Relaxed structures from a DFT study of TaCp(NH)(CO)2 adsorbed on N-terminated ε-TaN(10-11)

They can include metastable forms and reference structures, such as a clean host or a free molecule. Learned potentials proposed many of the starting structures, and made any amorphous part.

A slab (C7H6N85O2Ta85), relaxed in rev-vdW-DF2 with the first 98 atoms held:
185
Lattice="14.9646 0 0 -5.2147 13.088 0 0 0 27.5" pbc="T T F"
N 11.251 1.442 6
N 1.955 3.312 6
N 7.623 5.182 6
N -1.673 7.051 6
N 3.996 8.921 6
N 9.664 10.791 6
N 0.368 12.661 6
Ta 7.607 0.112 6.553
Ta 13.276 1.981 6.553
Ta 3.98 3.851 6.553
Ta 9.648 5.721 6.553
Ta 0.352 7.59 6.553
Ta 6.02 9.46 6.553
Ta -3.276 11.33 6.553
N 3.023 0.073 6.961
Ta 1.599 1.541 6.961
N 8.692 1.943 6.961
Ta 7.267 3.411 6.961
N -0.604 3.812 6.961
Ta -2.029 5.281 6.961
N 5.064 5.682 6.961
Ta 3.64 7.15 6.961
N 10.732 7.552 6.961
Ta 9.308 9.02 6.961
N 1.436 9.422 6.961
Ta 0.012 10.89 6.961
N 7.105 11.291 6.961
Ta 5.68 12.76 6.961
Ta 4.886 1.101 7.369
Ta 10.555 2.971 7.369
Ta 1.259 4.841 7.369
Ta 6.927 6.711 7.369
Ta -2.369 8.58 7.369
Ta 3.3 10.45 7.369
Ta 8.968 12.32 7.369
N -0.182 1.239 7.922
N 5.487 3.109 7.922
N 11.155 4.979 7.922
N 1.859 6.848 7.922
N 7.527 8.718 7.922
N -1.769 10.588 7.922
N 3.9 12.457 7.922
N 6.716 0.673 8.447
N 12.385 2.542 8.447
N 3.089 4.412 8.447
N 8.757 6.282 8.447
N -0.539 8.151 8.447
N 5.129 10.021 8.447
N -4.167 11.891 8.447
Ta 8.741 1.212 9
Ta -0.555 3.081 9
Ta 5.113 4.951 9
Ta 10.782 6.821 9
Ta 1.486 8.69 9
Ta 7.154 10.56 9
Ta -2.142 12.43 9
Ta 12.029 0.772 9.408
N 4.157 1.173 9.408
Ta 2.733 2.641 9.408
N 9.826 3.043 9.408
Ta 8.401 4.511 9.408
N 0.529 4.912 9.408
Ta -0.895 6.381 9.408
N 6.198 6.782 9.408
Ta 4.773 8.251 9.408
N -3.098 8.652 9.408
Ta 10.442 10.12 9.408
N 2.57 10.521 9.408
Ta 1.146 11.99 9.408
N 8.239 12.391 9.408
Ta 0.352 0.332 9.816
Ta 6.02 2.201 9.816
Ta 11.689 4.071 9.816
Ta 2.393 5.941 9.816
Ta 8.061 7.811 9.816
Ta -1.235 9.68 9.816
Ta 4.433 11.55 9.816
N 10.248 0.469 10.369
N 0.952 2.339 10.369
N 6.62 4.209 10.369
N 12.289 6.078 10.369
N 2.993 7.948 10.369
N 8.661 9.818 10.369
N -0.635 11.688 10.369
N 7.85 1.772 10.894
N -1.446 3.642 10.894
N 4.223 5.512 10.894
N 9.891 7.382 10.894
N 0.595 9.251 10.894
N 6.263 11.121 10.894
N -3.033 12.991 10.894
Ta 4.206 0.442 11.447
Ta 9.875 2.312 11.447
Ta 0.579 4.181 11.447
Ta 6.247 6.051 11.447
Ta -3.049 7.921 11.447
Ta 2.619 9.79 11.447
Ta 8.288 11.66 11.447
Ta 7.511 0.001 11.844
N 14.579 0.39 11.863
Ta 13.16 1.865 11.851
N 5.291 2.269 11.856
Ta 3.872 3.738 11.866
N 10.963 4.148 11.852
Ta 9.546 5.608 11.854
N 1.668 6.009 11.852
Ta 0.252 7.478 11.852
N 7.343 7.87 11.856
Ta 5.935 9.347 11.854
N -1.962 9.75 11.858
Ta -3.376 11.218 11.851
N 3.711 11.616 11.856
Ta 1.492 1.404 12.261
Ta 7.147 3.293 12.272
Ta 12.829 5.168 12.277
Ta 3.532 7.048 12.261
Ta 9.202 8.908 12.275
Ta -0.095 10.781 12.264
Ta 5.553 12.668 12.256
N 11.362 1.591 12.773
N 2.061 3.438 12.815
N 7.759 5.312 12.797
N -1.531 7.184 12.795
N 4.149 9.06 12.792
N 9.807 10.925 12.824
N 0.522 12.797 12.798
N 3.351 0.998 13.331
N 8.967 2.842 13.339
N 5.346 6.574 13.334
N 11.017 8.448 13.332
N 1.732 10.309 13.321
N 7.336 12.168 13.314
N -0.307 4.678 13.404
Ta 5.407 1.56 13.935
Ta 11.059 3.474 13.915
Ta 1.776 5.382 13.907
Ta 7.422 7.217 13.936
Ta -1.876 9.089 13.938
Ta 3.808 10.964 13.927
Ta 9.354 12.748 13.986
N 0.745 1.387 14.237
Ta 8.551 1.037 14.263
N 6.415 3.417 14.345
Ta 4.909 4.787 14.256
N 12.091 5.311 14.322
Ta 10.592 6.652 14.276
N 2.814 7.191 14.305
Ta 1.297 8.524 14.272
N 8.504 9.022 14.344
Ta 6.989 10.355 14.277
N -0.779 10.885 14.33
Ta -2.229 12.288 14.315
N 4.812 12.785 14.296
Ta -0.692 2.888 14.398
Ta 11.929 0.721 14.64
Ta 8.307 4.483 14.603
Ta -0.97 6.368 14.598
Ta 4.712 8.225 14.588
Ta 10.422 10.084 14.603
Ta 1.097 11.923 14.595
Ta 2.587 2.563 14.682
N 12.475 2.59 15.148
N 3.166 4.489 15.141
N 5.234 10.048 15.149
N 6.83 0.653 15.17
N 8.837 6.301 15.168
N -0.45 8.187 15.17
N -4.032 11.928 15.275
O 4.186 1.736 15.793
C 8.288 12.753 15.776
C 3.176 0.8 15.895
N 0.784 2.865 15.985
Ta 1.211 0.677 16.366
O 7.238 12.896 16.501
H 0.793 3.567 16.736
H 9.219 11.81 18.07
H 13.813 1.329 18.282
H -3.066 11.558 18.331
C 9.923 12.614 18.269
C -0.157 0.902 18.38
C -3.633 12.482 18.407
C 2.125 0.688 18.649
C 1.057 1.614 18.625
H 3.176 0.925 18.786
H 1.151 2.688 18.761

A slab (C7H6N85O2Ta85), relaxed in rev-vdW-DF2 with the first 98 atoms held:
185
Lattice="14.9646 0 0 -5.2147 13.088 0 0 0 27.5" pbc="T T F"
N 11.251 1.442 6
N 1.955 3.312 6
N 7.623 5.182 6
N -1.673 7.051 6
N 3.996 8.921 6
N 9.664 10.791 6
N 0.368 12.661 6
Ta 7.607 0.112 6.553
Ta 13.276 1.981 6.553
Ta 3.98 3.851 6.553
Ta 9.648 5.721 6.553
Ta 0.352 7.59 6.553
Ta 6.02 9.46 6.553
Ta -3.276 11.33 6.553
N 3.023 0.073 6.961
Ta 1.599 1.541 6.961
N 8.692 1.943 6.961
Ta 7.267 3.411 6.961
N -0.604 3.812 6.961
Ta -2.029 5.281 6.961
N 5.064 5.682 6.961
Ta 3.64 7.15 6.961
N 10.732 7.552 6.961
Ta 9.308 9.02 6.961
N 1.436 9.422 6.961
Ta 0.012 10.89 6.961
N 7.105 11.291 6.961
Ta 5.68 12.76 6.961
Ta 4.886 1.101 7.369
Ta 10.555 2.971 7.369
Ta 1.259 4.841 7.369
Ta 6.927 6.711 7.369
Ta -2.369 8.58 7.369
Ta 3.3 10.45 7.369
Ta 8.968 12.32 7.369
N -0.182 1.239 7.922
N 5.487 3.109 7.922
N 11.155 4.979 7.922
N 1.859 6.848 7.922
N 7.527 8.718 7.922
N -1.769 10.588 7.922
N 3.9 12.457 7.922
N 6.716 0.673 8.447
N 12.385 2.542 8.447
N 3.089 4.412 8.447
N 8.757 6.282 8.447
N -0.539 8.151 8.447
N 5.129 10.021 8.447
N -4.167 11.891 8.447
Ta 8.741 1.212 9
Ta -0.555 3.081 9
Ta 5.113 4.951 9
Ta 10.782 6.821 9
Ta 1.486 8.69 9
Ta 7.154 10.56 9
Ta -2.142 12.43 9
Ta 12.029 0.772 9.408
N 4.157 1.173 9.408
Ta 2.733 2.641 9.408
N 9.826 3.043 9.408
Ta 8.401 4.511 9.408
N 0.529 4.912 9.408
Ta -0.895 6.381 9.408
N 6.198 6.782 9.408
Ta 4.773 8.251 9.408
N -3.098 8.652 9.408
Ta 10.442 10.12 9.408
N 2.57 10.521 9.408
Ta 1.146 11.99 9.408
N 8.239 12.391 9.408
Ta 0.352 0.332 9.816
Ta 6.02 2.201 9.816
Ta 11.689 4.071 9.816
Ta 2.393 5.941 9.816
Ta 8.061 7.811 9.816
Ta -1.235 9.68 9.816
Ta 4.433 11.55 9.816
N 10.248 0.469 10.369
N 0.952 2.339 10.369
N 6.62 4.209 10.369
N 12.289 6.078 10.369
N 2.993 7.948 10.369
N 8.661 9.818 10.369
N -0.635 11.688 10.369
N 7.85 1.772 10.894
N -1.446 3.642 10.894
N 4.223 5.512 10.894
N 9.891 7.382 10.894
N 0.595 9.251 10.894
N 6.263 11.121 10.894
N -3.033 12.991 10.894
Ta 4.206 0.442 11.447
Ta 9.875 2.312 11.447
Ta 0.579 4.181 11.447
Ta 6.247 6.051 11.447
Ta -3.049 7.921 11.447
Ta 2.619 9.79 11.447
Ta 8.288 11.66 11.447
Ta 9.558 5.606 11.847
Ta 0.214 7.464 11.822
N 7.347 7.872 11.838
Ta 5.93 9.344 11.838
N -1.966 9.761 11.833
Ta -3.383 11.219 11.843
N 14.589 0.397 11.855
Ta 13.179 1.871 11.86
N 5.298 2.269 11.867
Ta 3.89 3.741 11.863
N 10.972 4.136 11.866
N 1.653 6.011 11.858
N 3.704 11.597 11.883
Ta 2.3 13.08 11.865
Ta 1.492 1.425 12.264
Ta 7.149 3.302 12.273
Ta 12.83 5.182 12.287
Ta 3.533 7.036 12.275
Ta 9.205 8.912 12.251
Ta -0.106 10.794 12.264
Ta 5.548 12.63 12.28
N 11.383 1.567 12.807
N 2.101 3.434 12.8
N 7.773 5.305 12.787
N -1.582 7.188 12.764
N 4.149 9.065 12.789
N 9.798 10.928 12.79
N 0.511 12.789 12.816
N 3.315 0.946 13.316
N 8.972 2.833 13.332
N 5.387 6.591 13.324
N 11.004 8.443 13.321
N 1.688 10.307 13.341
N 7.384 12.194 13.329
N -0.299 4.707 13.427
Ta 5.403 1.586 13.938
Ta 11.05 3.488 13.941
Ta 7.478 7.206 13.901
Ta -1.933 9.111 13.888
Ta 9.453 12.826 13.935
Ta 1.782 5.314 13.981
Ta 3.798 10.831 13.984
Ta 1.171 8.488 14.246
Ta 7.038 10.37 14.235
Ta 8.579 1.034 14.257
N 0.77 1.539 14.317
Ta -0.746 2.866 14.264
N 12.079 5.309 14.325
Ta 10.598 6.65 14.267
N 2.8 7.151 14.27
N 8.521 9.006 14.313
N -0.828 10.935 14.314
Ta -2.344 12.261 14.266
N 4.824 12.731 14.335
N 6.423 3.446 14.353
Ta 4.957 4.854 14.406
Ta 11.939 0.734 14.598
Ta 2.697 2.563 14.593
Ta 8.331 4.474 14.592
Ta 10.359 10.099 14.59
Ta 1.066 11.876 14.635
Ta -0.983 6.375 14.676
Ta 4.814 8.179 14.67
N -0.601 8.29 15.121
N 6.855 0.646 15.153
N 12.467 2.552 15.158
N 3.185 4.337 15.185
N 8.847 6.297 15.167
N 5.36 10.045 15.152
N -4.092 11.922 15.165
C 2.757 9.316 15.565
C 0.952 6.204 15.82
O 2.603 10.706 15.827
N 4.64 6.534 16.02
O -0.194 5.8 16.452
Ta 2.689 7.307 16.451
H 5.312 6.441 16.787
H 0.157 7.803 18.093
H 2.011 9.78 18.162
C 1.216 7.692 18.308
C 2.19 8.722 18.329
C 1.887 6.451 18.544
H 1.412 5.474 18.55
C 3.465 8.126 18.567
H 4.413 8.656 18.615
C 3.268 6.724 18.719
H 4.042 5.982 18.897

A slab (C7H6N85O2Ta85), relaxed in rev-vdW-DF2 with the first 98 atoms held:
185
Lattice="14.9646 0 0 -5.2147 13.088 0 0 0 27.5" pbc="T T F"
N 11.251 1.442 6
N 1.955 3.312 6
N 7.623 5.182 6
N -1.673 7.051 6
N 3.996 8.921 6
N 9.664 10.791 6
N 0.368 12.661 6
Ta 7.607 0.112 6.553
Ta 13.276 1.981 6.553
Ta 3.98 3.851 6.553
Ta 9.648 5.721 6.553
Ta 0.352 7.59 6.553
Ta 6.02 9.46 6.553
Ta -3.276 11.33 6.553
N 3.023 0.073 6.961
Ta 1.599 1.541 6.961
N 8.692 1.943 6.961
Ta 7.267 3.411 6.961
N -0.604 3.812 6.961
Ta -2.029 5.281 6.961
N 5.064 5.682 6.961
Ta 3.64 7.15 6.961
N 10.732 7.552 6.961
Ta 9.308 9.02 6.961
N 1.436 9.422 6.961
Ta 0.012 10.89 6.961
N 7.105 11.291 6.961
Ta 5.68 12.76 6.961
Ta 4.886 1.101 7.369
Ta 10.555 2.971 7.369
Ta 1.259 4.841 7.369
Ta 6.927 6.711 7.369
Ta -2.369 8.58 7.369
Ta 3.3 10.45 7.369
Ta 8.968 12.32 7.369
N -0.182 1.239 7.922
N 5.487 3.109 7.922
N 11.155 4.979 7.922
N 1.859 6.848 7.922
N 7.527 8.718 7.922
N -1.769 10.588 7.922
N 3.9 12.457 7.922
N 6.716 0.673 8.447
N 12.385 2.542 8.447
N 3.089 4.412 8.447
N 8.757 6.282 8.447
N -0.539 8.151 8.447
N 5.129 10.021 8.447
N -4.167 11.891 8.447
Ta 8.741 1.212 9
Ta -0.555 3.081 9
Ta 5.113 4.951 9
Ta 10.782 6.821 9
Ta 1.486 8.69 9
Ta 7.154 10.56 9
Ta -2.142 12.43 9
Ta 12.029 0.772 9.408
N 4.157 1.173 9.408
Ta 2.733 2.641 9.408
N 9.826 3.043 9.408
Ta 8.401 4.511 9.408
N 0.529 4.912 9.408
Ta -0.895 6.381 9.408
N 6.198 6.782 9.408
Ta 4.773 8.251 9.408
N -3.098 8.652 9.408
Ta 10.442 10.12 9.408
N 2.57 10.521 9.408
Ta 1.146 11.99 9.408
N 8.239 12.391 9.408
Ta 0.352 0.332 9.816
Ta 6.02 2.201 9.816
Ta 11.689 4.071 9.816
Ta 2.393 5.941 9.816
Ta 8.061 7.811 9.816
Ta -1.235 9.68 9.816
Ta 4.433 11.55 9.816
N 10.248 0.469 10.369
N 0.952 2.339 10.369
N 6.62 4.209 10.369
N 12.289 6.078 10.369
N 2.993 7.948 10.369
N 8.661 9.818 10.369
N -0.635 11.688 10.369
N 7.85 1.772 10.894
N -1.446 3.642 10.894
N 4.223 5.512 10.894
N 9.891 7.382 10.894
N 0.595 9.251 10.894
N 6.263 11.121 10.894
N -3.033 12.991 10.894
Ta 4.206 0.442 11.447
Ta 9.875 2.312 11.447
Ta 0.579 4.181 11.447
Ta 6.247 6.051 11.447
Ta -3.049 7.921 11.447
Ta 2.619 9.79 11.447
Ta 8.288 11.66 11.447
N 1.667 5.992 11.846
Ta 5.911 9.347 11.843
N 14.593 0.392 11.857
Ta 13.183 1.869 11.854
N 5.298 2.261 11.86
Ta 3.885 3.731 11.851
N 10.965 4.151 11.866
Ta 9.546 5.615 11.861
Ta 0.265 7.48 11.859
N 7.33 7.881 11.856
N -1.965 9.754 11.861
Ta -3.392 11.213 11.854
N 3.7 11.615 11.854
Ta 2.287 13.086 11.859
Ta 1.486 1.425 12.263
Ta 7.156 3.298 12.269
Ta 12.832 5.196 12.29
Ta 3.539 7.027 12.256
Ta 9.18 8.917 12.258
Ta -0.099 10.788 12.261
Ta 5.566 12.649 12.268
N 11.391 1.58 12.796
N 2.098 3.433 12.791
N 7.761 5.313 12.797
N -1.524 7.204 12.825
N 4.128 9.046 12.791
N 9.771 10.918 12.796
N 0.502 12.794 12.808
N 3.299 0.957 13.321
N 8.979 2.828 13.339
N 5.352 6.561 13.326
N 10.999 8.441 13.294
N 7.383 12.186 13.337
N -0.314 4.693 13.401
N 1.728 10.322 13.371
Ta 5.385 1.591 13.937
Ta 11.042 3.499 13.94
Ta 1.786 5.316 13.921
Ta 7.411 7.221 13.942
Ta 3.789 10.944 13.925
Ta 9.469 12.792 13.933
Ta -1.882 9.052 13.955
Ta 1.394 8.468 14.188
N -0.88 10.913 14.231
Ta -2.353 12.262 14.247
Ta 8.558 1.026 14.268
N 0.785 1.522 14.327
Ta -0.731 2.859 14.262
N 6.436 3.414 14.327
Ta 4.943 4.767 14.273
N 12.073 5.339 14.322
N 2.856 7.107 14.316
N 8.407 9.046 14.27
Ta 6.939 10.392 14.258
N 4.843 12.766 14.324
Ta 10.589 6.69 14.366
Ta 11.95 0.748 14.59
Ta 2.671 2.591 14.591
Ta 8.332 4.485 14.595
Ta 4.7 8.207 14.589
Ta 10.373 9.995 14.622
Ta -0.927 6.274 14.743
Ta 1.032 11.936 14.689
N -0.334 8.207 15.145
N 6.808 0.677 15.164
N 12.476 2.577 15.152
N 3.191 4.419 15.159
N 8.787 6.298 15.182
N 5.195 10.038 15.162
N -4.078 11.87 15.156
C -3.007 8.671 15.729
O 10.618 8.355 15.925
O 0.669 10.774 16.517
N -1.081 6.26 16.725
C -0.122 9.898 16.814
Ta -1.361 8.302 17.077
H -1.477 5.55 17.345
H 10.931 9.546 18.141
C -3.118 9.13 18.55
H 11.342 6.96 18.718
H -1.797 10.922 18.748
C -2.905 7.763 18.87
C -1.935 9.85 18.856
C -1.575 7.63 19.365
C -0.968 8.915 19.362
H -1.096 6.706 19.678
H 0.032 9.156 19.71

A slab (C7H6N85O2Ta85), relaxed in rev-vdW-DF2 with the first 98 atoms held:
185
Lattice="14.9646 0 0 -5.2147 13.088 0 0 0 27.5" pbc="T T F"
N 11.251 1.442 6
N 1.955 3.312 6
N 7.623 5.182 6
N -1.673 7.051 6
N 3.996 8.921 6
N 9.664 10.791 6
N 0.368 12.661 6
Ta 7.607 0.112 6.553
Ta 13.276 1.981 6.553
Ta 3.98 3.851 6.553
Ta 9.648 5.721 6.553
Ta 0.352 7.59 6.553
Ta 6.02 9.46 6.553
Ta -3.276 11.33 6.553
N 3.023 0.073 6.961
Ta 1.599 1.541 6.961
N 8.692 1.943 6.961
Ta 7.267 3.411 6.961
N -0.604 3.812 6.961
Ta -2.029 5.281 6.961
N 5.064 5.682 6.961
Ta 3.64 7.15 6.961
N 10.732 7.552 6.961
Ta 9.308 9.02 6.961
N 1.436 9.422 6.961
Ta 0.012 10.89 6.961
N 7.105 11.291 6.961
Ta 5.68 12.76 6.961
Ta 4.886 1.101 7.369
Ta 10.555 2.971 7.369
Ta 1.259 4.841 7.369
Ta 6.927 6.711 7.369
Ta -2.369 8.58 7.369
Ta 3.3 10.45 7.369
Ta 8.968 12.32 7.369
N -0.182 1.239 7.922
N 5.487 3.109 7.922
N 11.155 4.979 7.922
N 1.859 6.848 7.922
N 7.527 8.718 7.922
N -1.769 10.588 7.922
N 3.9 12.457 7.922
N 6.716 0.673 8.447
N 12.385 2.542 8.447
N 3.089 4.412 8.447
N 8.757 6.282 8.447
N -0.539 8.151 8.447
N 5.129 10.021 8.447
N -4.167 11.891 8.447
Ta 8.741 1.212 9
Ta -0.555 3.081 9
Ta 5.113 4.951 9
Ta 10.782 6.821 9
Ta 1.486 8.69 9
Ta 7.154 10.56 9
Ta -2.142 12.43 9
Ta 12.029 0.772 9.408
N 4.157 1.173 9.408
Ta 2.733 2.641 9.408
N 9.826 3.043 9.408
Ta 8.401 4.511 9.408
N 0.529 4.912 9.408
Ta -0.895 6.381 9.408
N 6.198 6.782 9.408
Ta 4.773 8.251 9.408
N -3.098 8.652 9.408
Ta 10.442 10.12 9.408
N 2.57 10.521 9.408
Ta 1.146 11.99 9.408
N 8.239 12.391 9.408
Ta 0.352 0.332 9.816
Ta 6.02 2.201 9.816
Ta 11.689 4.071 9.816
Ta 2.393 5.941 9.816
Ta 8.061 7.811 9.816
Ta -1.235 9.68 9.816
Ta 4.433 11.55 9.816
N 10.248 0.469 10.369
N 0.952 2.339 10.369
N 6.62 4.209 10.369
N 12.289 6.078 10.369
N 2.993 7.948 10.369
N 8.661 9.818 10.369
N -0.635 11.688 10.369
N 7.85 1.772 10.894
N -1.446 3.642 10.894
N 4.223 5.512 10.894
N 9.891 7.382 10.894
N 0.595 9.251 10.894
N 6.263 11.121 10.894
N -3.033 12.991 10.894
Ta 4.206 0.442 11.447
Ta 9.875 2.312 11.447
Ta 0.579 4.181 11.447
Ta 6.247 6.051 11.447
Ta -3.049 7.921 11.447
Ta 2.619 9.79 11.447
Ta 8.288 11.66 11.447
Ta 7.514 0.001 11.844
N 14.571 0.398 11.844
N 10.962 4.153 11.845
Ta -3.374 11.214 11.837
Ta 13.159 1.873 11.864
N 5.291 2.267 11.856
Ta 3.874 3.739 11.862
Ta 9.545 5.61 11.852
N 1.668 6.006 11.858
Ta 0.255 7.48 11.856
N 7.343 7.87 11.853
Ta 5.938 9.35 11.858
N -1.957 9.749 11.855
N 3.716 11.62 11.864
Ta 1.486 1.409 12.252
Ta 7.148 3.296 12.268
Ta 12.833 5.168 12.28
Ta 3.53 7.047 12.262
Ta 9.205 8.905 12.27
Ta -0.091 10.78 12.263
Ta 5.567 12.668 12.271
N 11.352 1.593 12.775
N 2.072 3.426 12.827
N 7.758 5.316 12.796
N -1.531 7.182 12.797
N 4.145 9.061 12.795
N 9.814 10.911 12.786
N 0.527 12.794 12.81
N 3.323 1.002 13.304
N 8.962 2.845 13.333
N 5.346 6.576 13.332
N 11.021 8.453 13.335
N 1.731 10.32 13.342
N -0.299 4.667 13.423
N 7.371 12.172 13.382
Ta 5.387 1.574 13.931
Ta 11.028 3.498 13.907
Ta 1.772 5.371 13.916
Ta 7.429 7.225 13.934
Ta -1.874 9.096 13.928
Ta 3.801 10.971 13.942
Ta 9.413 12.727 13.882
N 0.75 1.387 14.238
Ta 4.91 4.787 14.246
Ta 8.552 1.041 14.256
N 6.417 3.427 14.325
N 12.08 5.33 14.313
Ta 10.583 6.663 14.273
N 2.815 7.182 14.308
Ta 1.294 8.516 14.273
N 8.516 9.014 14.342
Ta 6.988 10.343 14.275
N -0.771 10.868 14.315
N 4.816 12.787 14.298
Ta -2.201 12.325 14.386
Ta -0.716 2.866 14.461
Ta 11.945 0.756 14.645
Ta 8.308 4.489 14.599
Ta -0.968 6.357 14.6
Ta 4.711 8.224 14.586
Ta 10.4 10.107 14.6
Ta 1.057 11.934 14.62
Ta 2.593 2.53 14.665
N 12.419 2.665 15.136
N 3.17 4.458 15.127
N 6.838 0.682 15.153
N 8.83 6.302 15.171
N -0.456 8.184 15.164
N 5.227 10.046 15.155
N -4.035 11.963 15.257
C 3.938 0.513 15.715
O 4.299 1.809 15.799
C 13.725 0.312 15.871
N 0.97 2.86 16.024
Ta 0.687 0.702 16.336
O 7.335 13.047 16.427
H 1.047 3.569 16.761
H -3.194 11.55 17.97
H 9.065 11.718 18.144
C -3.775 12.441 18.195
H 3.033 0.921 18.35
C 9.778 12.527 18.282
C 1.979 0.658 18.384
C -0.318 0.803 18.532
H 13.636 1.19 18.626
C 0.888 1.544 18.616
H 0.968 2.611 18.801
